Relaxed structures from a DFT study of gaseous Zn(OAc); name: (acetato)zinc

They can include metastable forms and fragments. An ion may have rearranged or come apart. Learned potentials proposed many of the starting structures.

The neutral form of Zn(OAc) (2 C, 3 H, 2 O and 1 Zn atoms, doublet), relaxed in ωB97X-D3(BJ):
8
pbc="F F F"
Zn 1.939 -1.985 -0.568
O 0.479 -1.259 0.727
C 0.308 -0.29 -0.073
C -0.732 0.756 0.219
O 1.001 -0.216 -1.133
H -1.656 0.462 -0.284
H -0.418 1.72 -0.179
H -0.922 0.814 1.29

The cation of Zn(OAc) (2 C, 3 H, 2 O and 1 Zn atoms, charge +1, singlet), relaxed in ωB97X-D3(BJ):
8
pbc="F F F"
Zn 1.705 -0.205 -2.072
O 1.389 0.607 -0.341
C 0.283 -0.045 -0.318
C -0.664 0.075 0.822
O 0.015 -0.791 -1.329
H -1.176 -0.874 0.978
H -0.14 0.407 1.715
H -1.411 0.826 0.545

The anion of Zn(OAc) (2 C, 3 H, 2 O and 1 Zn atoms, charge -1, singlet), relaxed in ωB97X-D3(BJ):
8
pbc="F F F"
Zn 2.288 -2.106 -1.128
O 0.478 -1.003 1.18
C 0.256 -0.353 0.151
C -0.774 0.785 0.2
O 0.805 -0.52 -0.989
H -1.537 0.621 -0.566
H -0.276 1.731 -0.032
H -1.24 0.846 1.185
